Crystal record: NaFeO6Br (P312)

NaFeO6Br was derived from NaFeO6I (P312; itself a constructed crystal) by replacing I by Br.

How was it computed?
HSE06: hybrid DFT (our DFT code), gave the structure
G0W0@r2SCAN: many-body GW (VASP), at the HSE06 geometry
r2SCAN: meta-GGA DFT (our DFT code), relaxed for itself

Computing times, on virtual CPUs of a shared AMD EPYC server
Method | k-points | One run
HSE06 (our DFT code) | 6×6×5 | 72 s on 4 CPUs
r2SCAN (our DFT code) | 6×6×5 | 73 s on 1 CPU
SCAN (VASP) | 6×6×5 | not given
TASK (VASP) | 6×6×5 | not given
G0W0@r2SCAN (VASP) | 4×4×3 | not given
evGW0@r2SCAN (VASP) | 3×3×3 | not given
PBEsol+DMFT (w2dynamics) | 10×10×8 | not given
One run is the wall time to compute the 9-atom cell from scratch, at fixed geometry with those k-points, plus any analysis of its bands, orbitals and charges, which differs between methods. DMFT's k-points and times are for primitive cells, which can have fewer atoms, and one run covers its bands and all the iterations of its loop.

The G0W0@r2SCAN k-mesh misses a band edge, which was reached by a step of 0.14 eV along the r2SCAN bands. The formation energy's elemental references include the Br2 molecule. Bulk NaFeO6Br was computed with parallel spins. At its relaxed geometry under PBEsol, the lower of two antiparallel starts ends within 15 meV per magnetic atom, so the true order is left open.

Where are the atoms?
Trigonal, P312 (No. 149), with a = 4.804 Å, c = 5.247 Å
O 6l (0.6251, 0.0130, 0.307)
Na 1a (0, 0, 0)
Fe 1d (1/3, 2/3, 1/2)
Br 1f (2/3, 1/3, 1/2)

What is known of its stability?
At 0 K, HSE06 finds no imaginary vibration at the zone centre.

What does the calculation predict?
Property | Method and value
Band gap (eV) | HSE06 gives 2.85, G0W0@r2SCAN gives 1.45, r2SCAN gives 0.49
Formation energy (eV/atom) | HSE06 gives −0.426, r2SCAN gives −0.607
Spin moment per atom (μB) | HSE06 gives 0.22, r2SCAN gives 0.22
Volume per atom (Å³) | HSE06 gives 11.65, r2SCAN gives 11.61

The self-consistent evGW0@r2SCAN in the program VASP gives a band gap of 1.80 eV. TASK in the program GPAW has no result, as it didn't converge within the allowed steps. The hybrid sX-LDA in the program VASP has no result, as its spin state isn't that of the method which corrects for its k-mesh. Dynamical mean-field theory (PBEsol+DMFT in w2dynamics; U = 7.2 eV and J = 0.82 eV on Fe d; a static U of 3 eV on Br p and 8 eV on O p) describes the paramagnet at 600 K. Such results depend on U and J, and a gap is typically 0.6 eV off. The paramagnet is an insulator, whose states are 79% Fe d just below the gap and 81% just above. It has a gap of about 0.4 eV and unscreened d moments of up to 1.9 μB.